Relaxed crystal structures

Na14AuCd (P4/mmm), relaxed in r2SCAN+rVV10:
{"group": "P4/mmm", "cell": {"a": 7.154, "c": 9.843}, "sites": [["Na", "1a", 0, 0, 0], ["Na", "1c", 0.5, 0.5, 0], ["Na", "2e", 0, 0.5, 0.5], ["Na", "2f", 0, 0.5, 0], ["Na", "8r", 0.2418, 0.2418, 0.2864], ["Au", "1b", 0, 0, 0.5], ["Cd", "1d", 0.5, 0.5, 0.5]]}

Rb2AuCd (R3m), relaxed in r2SCAN+rVV10:
{"group": "R3m", "cell": {"a": 4.822, "c": 27.368}, "sites": [["Rb", "3a", 0, 0, 0], ["Rb", "3a", 0, 0, 0.1712], ["Au", "3a", 0, 0, 0.4188], ["Cd", "3a", 0, 0, 0.7523]]}

Rb2AuCd (Cmcm), relaxed in r2SCAN+rVV10:
{"group": "Cmcm", "cell": {"a": 10.403, "b": 11.036, "c": 5.097}, "sites": [["Rb", "8g", 0.1815, 0.3609, 0.25], ["Cd", "4c", 0, 0.0718, 0.25], ["Au", "4c", 0, 0.8111, 0.25]]}

CsNa6Au2 (P4/mmm), relaxed in r2SCAN+rVV10:
{"group": "P4/mmm", "cell": {"a": 4.886, "c": 12.312}, "sites": [["Cs", "1a", 0, 0, 0], ["Na", "1b", 0, 0, 0.5], ["Na", "1d", 0.5, 0.5, 0.5], ["Na", "4i", 0, 0.5, 0.262], ["Au", "2h", 0.5, 0.5, 0.1136]]}

CsNa6Au2 (R-3m), relaxed in r2SCAN+rVV10:
{"group": "R-3m", "cell": {"a": 5.131, "c": 38.647}, "sites": [["Cs", "3b", 0, 0, 0.5], ["Na", "6c", 0, 0, 0.0564], ["Na", "6c", 0, 0, 0.3187], ["Na", "6c", 0, 0, 0.2385], ["Au", "6c", 0, 0, 0.3962]]}

Na12Cd7In (R-3), relaxed in r2SCAN+rVV10:
{"group": "R-3", "cell": {"a": 14.187, "c": 9.48}, "sites": [["Na", "18f", 0.0447, 0.25, 0.9303], ["Na", "18f", 0.0601, 0.8024, 0.4482], ["Cd", "3a", 0, 0, 0], ["Cd", "18f", 0.0039, 0.1342, 0.2459], ["In", "3b", 0, 0, 0.5]]}

Na12Cd7In (Cm), relaxed in r2SCAN+rVV10:
{"group": "Cm", "cell": {"a": 12.016, "b": 12.054, "c": 7.865, "beta": 90.24}, "sites": [["In", "2a", 0.1213, 0, 0.1787], ["Cd", "2a", 0.879, 0, 0.1827], ["Cd", "2a", 0.1208, 0, 0.8146], ["Cd", "2a", 0.8805, 0, 0.8189], ["Cd", "4b", 0.5, 0.1201, 0.6832], ["Cd", "4b", 0.4999, 0.1203, 0.3189], ["Na", "2a", 0.3603, 0, -0.0016], ["Na", "2a", 0.6416, 0, 0.0012], ["Na", "4b", 0.5013, 0.3593, 0.4992], ["Na", "4b", -0.0001, 0.2148, -0.0002], ["Na", "2a", 0.715, 0, 0.4999], ["Na", "2a", 0.2849, 0, 0.5], ["Na", "4b", 0.2494, 0.2494, 0.2502], ["Na", "4b", 0.2498, 0.2492, 0.75]]}

Na2AuSb2 (C2/m), relaxed in r2SCAN+rVV10:
{"group": "C2/m", "cell": {"a": 11.227, "b": 4.656, "c": 11.124, "beta": 117.67}, "sites": [["Na", "4i", 0.0005, 0, 0.3205], ["Na", "4i", 0.1871, 0, 0.1112], ["Au", "4i", 0.278, 0, 0.6633], ["Sb", "4i", 0.358, 0, 0.4465], ["Sb", "4i", 0.4782, 0, 0.1143]]}

Na2Au3Zn (R-3m), relaxed in r2SCAN+rVV10:
{"group": "R-3m", "cell": {"a": 5.554, "c": 12.731}, "sites": [["Na", "6c", 0, 0, 0.3772], ["Au", "9d", 0.5, 0, 0.5], ["Zn", "3a", 0, 0, 0]]}

CsNa3Au (R-3m), relaxed in r2SCAN+rVV10:
{"group": "R-3m", "cell": {"a": 5.159, "c": 52.985}, "sites": [["Cs", "6c", 0, 0, 0.4537], ["Na", "6c", 0, 0, 0.0414], ["Na", "6c", 0, 0, 0.3231], ["Na", "6c", 0, 0, 0.2649], ["Au", "6c", 0, 0, 0.3794]]}

Na2AuSb2 (Cmcm), relaxed in r2SCAN+rVV10:
{"group": "Cmcm", "cell": {"a": 9.613, "b": 6.601, "c": 8.437}, "sites": [["Na", "8g", 0.2059, 0.5666, 0.25], ["Au", "4c", 0, 0.9382, 0.25], ["Sb", "8f", 0, 0.2504, 0.0302]]}

Na2PtSb2 (Cmmm), relaxed in r2SCAN+rVV10:
{"group": "Cmmm", "cell": {"a": 8.481, "b": 9.041, "c": 3.442}, "sites": [["Na", "4i", 0, 0.3067, 0], ["Pt", "2a", 0, 0, 0], ["Sb", "4h", 0.2336, 0, 0.5]]}
